Relaxed surfaces of Ba2Bi2O5 (P21/c)

Miller indices refer to the conventional cell with roughly a = 7.4 Å, b = 7.6 Å, c = 6.1 Å, beta = 100.1°. A slab's termination, or an adsorbate's site, needn't be the most stable one. Unless it was free, the lattice is the bulk crystal's, which may come from another functional.

A (100) slab (8 Ba, 8 Bi and 20 O atoms), relaxed in r2SCAN:
36
Lattice="6.167 0 0 0 7.5428 0 0 0 28.4368" pbc="T T F"
Ba 3.985 0.428 8.035
Ba 0.902 3.344 8.035
O 0.532 0.789 8.231
O 3.616 2.982 8.231
O 5.515 5.513 8.431
O 2.432 5.801 8.431
Bi 3.676 4.565 9.57
Bi 0.592 6.749 9.57
O 4.795 0.039 10.531
O 1.712 3.733 10.531
Bi 2.983 0.923 11.538
Bi 6.066 2.848 11.538
O 1.084 1.737 12.861
O 4.167 2.035 12.861
O 6.007 4.424 12.868
O 2.924 6.89 12.868
Ba 2.632 4.355 13.232
Ba 5.716 6.96 13.232
Ba 2.603 0.583 15.205
Ba 5.686 3.188 15.205
O 5.395 0.652 15.569
O 2.311 3.119 15.569
O 4.152 5.508 15.576
O 1.068 5.806 15.576
Bi 2.252 4.695 16.898
Bi 5.336 6.619 16.898
O 0.44 3.81 17.906
O 3.523 7.504 17.906
Bi 1.559 0.794 18.866
Bi 4.643 2.978 18.866
O 5.887 1.741 20.006
O 2.803 2.03 20.006
O 4.703 4.561 20.205
O 1.619 6.754 20.205
Ba 1.25 4.199 20.402
Ba 4.334 7.115 20.402
